Relaxed structures: amorphous Y0.7Al0.3O0.91N0.39 on 4H-SiC

The learned potential PET-MAD made the insulator by melting and quenching. DFT then relaxed each cell, the stacks only partly.

A periodic stack with two interfaces, and hydrogen caps where the channel is cut (Al13C120H24N20O48Si120Y31), relaxed in r2SCAN:
376
Lattice="9.2284 5.328 0 -9.2284 5.328 0 0 0 46.3167" pbc="T T T"
Si 3.048 5.3 0.002
Si -6.148 5.351 0.002
Si -1.569 2.689 0.332
Si 9.193 5.32 0.415
C 4.655 4.462 0.529
C 3.05 1.787 0.613
C -4.63 4.406 0.573
C 1.515 4.424 0.648
C -3.101 7.088 0.583
C -0.002 7.105 0.614
C 3.054 7.09 0.597
C 6.15 7.092 0.631
C 1.53 9.759 0.59
C -0.014 1.783 0.656
C -1.541 4.453 0.652
C -1.545 9.718 0.657
Si 3.083 1.787 2.49
Si -4.612 4.438 2.467
Si -1.542 4.449 2.538
Si 1.539 4.44 2.5
Si 4.627 4.445 2.453
Si -3.083 7.097 2.466
Si 0.005 7.098 2.483
Si 3.066 7.1 2.479
Si 6.14 7.101 2.53
Si -1.549 9.744 2.549
Si 1.54 9.754 2.543
Si 0.004 1.786 2.589
C -1.538 0.888 3.142
C 1.538 0.888 3.142
C -6.152 3.552 3.142
C -3.076 3.552 3.142
C 0 3.552 3.142
C 3.076 3.552 3.142
C 6.152 3.552 3.142
C -4.614 6.216 3.142
C -1.538 6.216 3.142
C 1.538 6.216 3.142
C 4.614 6.216 3.142
C 0 8.88 3.142
Si -1.538 0.888 5.036
Si 1.538 0.888 5.036
Si -6.152 3.552 5.036
Si -3.076 3.552 5.036
Si 0 3.552 5.036
Si 3.076 3.552 5.036
Si 6.152 3.552 5.036
Si -4.614 6.216 5.036
Si -1.538 6.216 5.036
Si 1.538 6.216 5.036
Si 4.614 6.216 5.036
Si 0 8.88 5.036
C -3.076 1.776 5.666
C 0 1.776 5.666
C 3.076 1.776 5.666
C -7.69 4.44 5.666
C -4.614 4.44 5.666
C -1.538 4.44 5.666
C 1.538 4.44 5.666
C 4.614 4.44 5.666
C 7.69 4.44 5.666
C -3.076 7.104 5.666
C 0 7.104 5.666
C 3.076 7.104 5.666
Si -3.076 1.776 7.554
Si 0 1.776 7.554
Si 3.076 1.776 7.554
Si -7.69 4.44 7.554
Si -4.614 4.44 7.554
Si -1.538 4.44 7.554
Si 1.538 4.44 7.554
Si 4.614 4.44 7.554
Si 7.69 4.44 7.554
Si -3.076 7.104 7.554
Si 0 7.104 7.554
Si 3.076 7.104 7.554
C 0 0 8.178
C -4.614 2.664 8.178
C -1.538 2.664 8.178
C 1.538 2.664 8.178
C 4.614 2.664 8.178
C -6.152 5.328 8.178
C -3.076 5.328 8.178
C 0 5.328 8.178
C 3.076 5.328 8.178
C 6.152 5.328 8.178
C -1.538 7.992 8.178
C 1.538 7.992 8.178
Si 0 0 10.071
Si -4.614 2.664 10.071
Si -1.538 2.664 10.071
Si 1.538 2.664 10.071
Si 4.614 2.664 10.071
Si -6.152 5.328 10.071
Si -3.076 5.328 10.071
Si 0 5.328 10.071
Si 3.076 5.328 10.071
Si 6.152 5.328 10.071
Si -1.538 7.992 10.071
Si 1.538 7.992 10.071
C -3.076 1.776 10.702
C 0 1.776 10.702
C 3.076 1.776 10.702
C -7.69 4.44 10.702
C -4.614 4.44 10.702
C -1.538 4.44 10.702
C 1.538 4.44 10.702
C 4.614 4.44 10.702
C 7.69 4.44 10.702
C -3.076 7.104 10.702
C 0 7.104 10.702
C 3.076 7.104 10.702
H -3.076 1.776 11.772
H 0 1.776 11.772
H 3.076 1.776 11.772
H -7.69 4.44 11.772
H -4.614 4.44 11.772
H -1.538 4.44 11.772
H 1.538 4.44 11.772
H 4.614 4.44 11.772
H 7.69 4.44 11.772
H -3.076 7.104 11.772
H 0 7.104 11.772
H 3.076 7.104 11.772
H -3.076 1.776 15.632
H 0 1.776 15.632
H 3.076 1.776 15.632
H -7.69 4.44 15.632
H -4.614 4.44 15.632
H -1.538 4.44 15.632
H 1.538 4.44 15.632
H 4.614 4.44 15.632
H 7.69 4.44 15.632
H -3.076 7.104 15.632
H 0 7.104 15.632
H 3.076 7.104 15.632
C -3.076 1.776 16.702
C 0 1.776 16.702
C 3.076 1.776 16.702
C -7.69 4.44 16.702
C -4.614 4.44 16.702
C -1.538 4.44 16.702
C 1.538 4.44 16.702
C 4.614 4.44 16.702
C 7.69 4.44 16.702
C -3.076 7.104 16.702
C 0 7.104 16.702
C 3.076 7.104 16.702
Si 0 0 17.333
Si -4.614 2.664 17.333
Si -1.538 2.664 17.333
Si 1.538 2.664 17.333
Si 4.614 2.664 17.333
Si -6.152 5.328 17.333
Si -3.076 5.328 17.333
Si 0 5.328 17.333
Si 3.076 5.328 17.333
Si 6.152 5.328 17.333
Si -1.538 7.992 17.333
Si 1.538 7.992 17.333
C 0 0 19.227
C -4.614 2.664 19.227
C -1.538 2.664 19.227
C 1.538 2.664 19.227
C 4.614 2.664 19.227
C -6.152 5.328 19.227
C -3.076 5.328 19.227
C 0 5.328 19.227
C 3.076 5.328 19.227
C 6.152 5.328 19.227
C -1.538 7.992 19.227
C 1.538 7.992 19.227
Si -3.076 1.776 19.85
Si 0 1.776 19.85
Si 3.076 1.776 19.85
Si -7.69 4.44 19.85
Si -4.614 4.44 19.85
Si -1.538 4.44 19.85
Si 1.538 4.44 19.85
Si 4.614 4.44 19.85
Si 7.69 4.44 19.85
Si -3.076 7.104 19.85
Si 0 7.104 19.85
Si 3.076 7.104 19.85
C -3.076 1.776 21.738
C 0 1.776 21.738
C 3.076 1.776 21.738
C -7.69 4.44 21.738
C -4.614 4.44 21.738
C -1.538 4.44 21.738
C 1.538 4.44 21.738
C 4.614 4.44 21.738
C 7.69 4.44 21.738
C -3.076 7.104 21.738
C 0 7.104 21.738
C 3.076 7.104 21.738
Si -1.538 0.888 22.369
Si 1.538 0.888 22.369
Si -6.152 3.552 22.369
Si -3.076 3.552 22.369
Si 0 3.552 22.369
Si 3.076 3.552 22.369
Si 6.152 3.552 22.369
Si -4.614 6.216 22.369
Si -1.538 6.216 22.369
Si 1.538 6.216 22.369
Si 4.614 6.216 22.369
Si 0 8.88 22.369
C -1.538 0.888 24.262
C 1.538 0.888 24.262
C -6.152 3.552 24.262
C -3.076 3.552 24.262
C 0 3.552 24.262
C 3.076 3.552 24.262
C 6.152 3.552 24.262
C -4.614 6.216 24.262
C -1.538 6.216 24.262
C 1.538 6.216 24.262
C 4.614 6.216 24.262
C 0 8.88 24.262
Si 0.007 1.777 24.898
Si 3.067 1.785 24.936
Si -4.622 4.436 24.859
Si -1.524 4.434 24.863
Si 1.526 4.442 24.886
Si 4.615 4.431 24.89
Si -3.076 7.115 24.871
Si 0.017 7.118 24.932
Si 3.073 7.103 24.878
Si 6.158 7.095 24.876
Si -1.533 9.765 24.899
Si 1.54 9.765 24.93
C -3.059 1.776 26.738
C 1.495 4.457 26.746
C 3.089 7.1 26.742
C 0.018 1.793 26.769
C 3.074 1.804 26.849
C -7.671 4.44 26.828
C -4.618 4.436 26.793
C -1.51 4.437 26.804
C 4.625 4.42 26.765
C -3.064 7.119 26.835
C -1.536 9.767 26.768
C 0.032 7.14 26.852
Si -3.062 5.319 27.041
Si 3.058 5.296 27.27
Si 4.637 7.954 27.337
Si 0 0.019 27.39
Si -1.527 2.622 27.396
Si 6.159 5.333 27.398
Si 1.517 2.714 27.475
Si 4.607 2.679 27.495
Si -6.166 5.362 27.523
Si 0.011 5.381 27.481
Si -1.501 8.028 27.474
Si 1.614 8.002 27.537
O 2.983 5.272 28.89
O -0.055 0.077 28.973
O -1.551 2.619 29.02
O 6.143 5.383 29.002
O 4.591 7.829 28.976
O 1.459 2.941 29.092
O -0.113 5.456 29.117
O -1.557 8.04 29.114
N -6.026 5.311 29.19
O -4.515 8.011 29.156
N 1.872 7.9 29.293
Al 3.324 6.766 29.739
Al -6.817 4.099 30.291
Y -3.102 1.962 30.513
Y -0.366 3.75 30.538
Y -4.387 5.785 30.499
Al -0.119 0.406 30.638
Y 2.919 3.76 30.585
Y 6.297 3.797 30.574
Y 0.045 7.322 30.642
O -2.621 4.355 31.021
N 4.206 5.939 31.091
O 7.458 5.547 31.235
O 0.93 9.798 31.208
O 0.461 1.854 31.45
O 1.241 4.625 31.746
N -5.6 4.126 31.811
O -5.275 7.394 31.772
O -1.491 8.152 31.921
O 1.282 7.438 32.491
Y -7.199 6.069 32.689
Al 4.655 6.186 32.833
N -2.903 1.995 32.957
Al 7.039 5.594 33.003
Al 2.748 8.32 33.128
Y -3.63 4.115 33.157
N 5.515 4.603 33.405
O 8.551 5.477 33.841
Y 1.56 5.58 33.787
O -2.976 6.107 33.835
Y -0.23 8.568 33.839
N 3.469 6.836 34.029
Y -4.405 7.748 33.959
O 1.745 9.522 33.97
N 2.745 1.643 34.544
O -0.271 6.418 34.543
Y -1.007 2.137 34.875
O -4.942 4.166 34.946
Al -1.838 5.91 35.17
O -1.877 4.137 35.621
Y 4.64 5.408 35.632
Y -6.702 5.119 35.81
O 2.198 4.862 35.854
O 4.671 3.314 35.99
N 6.725 6.479 36.144
O 0.52 1.579 36.372
Y -3.883 2.954 36.351
O 0.129 8.978 36.412
Y 2.453 2.77 36.571
N -2.167 6.811 36.718
Y 8.385 5.475 37.265
O 3.933 6.951 37.349
Al -0.813 7.827 37.414
N -5.652 6.298 37.61
Y 2.19 5.879 37.902
Y -3.893 7.897 37.94
Y -1.725 4.999 38.071
O -3.665 3.854 38.266
O 3.412 4.023 38.419
O -1.813 9.041 38.371
O 0.047 6.637 38.454
Al -4.77 5.191 38.724
O -0.266 0.785 39.408
O -3.339 6.103 39.439
N -0.466 3.943 39.581
O -5.883 4.323 39.737
Al -1.105 2.314 39.912
Y 4.431 7.709 39.863
O 2.644 6.309 40
Y 7.08 4.777 40.313
Y -7.409 5.783 40.304
N -2.656 1.653 40.545
Y 3.353 4.223 40.742
Y 0.21 5.684 40.767
O -3.627 8.463 40.772
O 2.483 2.275 41.058
Al -3.289 6.725 41.108
O -1.705 6.37 41.966
O 4.303 8.101 41.982
O -1.346 9.63 42.137
N 1.674 4.965 42.21
O -4.553 6.225 42.173
O 4.736 5.286 42.304
O -7.742 5.276 42.355
Y 6.08 6.879 42.91
Y 2.709 1.705 43.192
Y 2.938 6.755 43.154
Y 5.998 3.62 43.329
Y -4.679 4.437 43.459
Y 0.013 9.66 43.719
Al -1.545 6.18 43.836
Al 1.278 4.418 43.903
N -2.949 5.223 44.538
N 6.792 5.431 44.533
N 4.654 7.721 44.536
N -1.523 7.948 44.519
N 1.297 2.694 44.566
O 4.465 2.672 44.604
N -0.083 5.367 44.58
O 1.535 8.097 44.575
O 2.804 5.213 44.707
O -6.239 5.363 44.695
Si 1.513 2.681 46.235
Si 4.588 2.659 46.239
Si -3.088 5.299 46.207
Si 6.27 5.361 46.165
Si -1.547 7.936 46.222
Si 1.525 7.95 46.22
Si 4.601 7.924 46.201
Si -0.007 5.339 46.261
